Relaxed crystal structures

ReB (P-6m2), relaxed in PBEsol:
{"group": "P-6m2", "cell": {"a": 2.874, "c": 2.925}, "sites": [["Re", "1a", 0, 0, 0], ["B", "1d", "1/3", "2/3", 0.5]]}

OsBe (P-6m2), relaxed in r2SCAN:
{"group": "P-6m2", "cell": {"a": 2.691, "c": 3.683}, "sites": [["Os", "1a", 0, 0, 0], ["Be", "1d", "1/3", "2/3", 0.5]]}

WB (P-6m2), relaxed in r2SCAN:
{"group": "P-6m2", "cell": {"a": 2.961, "c": 3.007}, "sites": [["W", "1a", 0, 0, 0], ["B", "1d", "1/3", "2/3", 0.5]]}
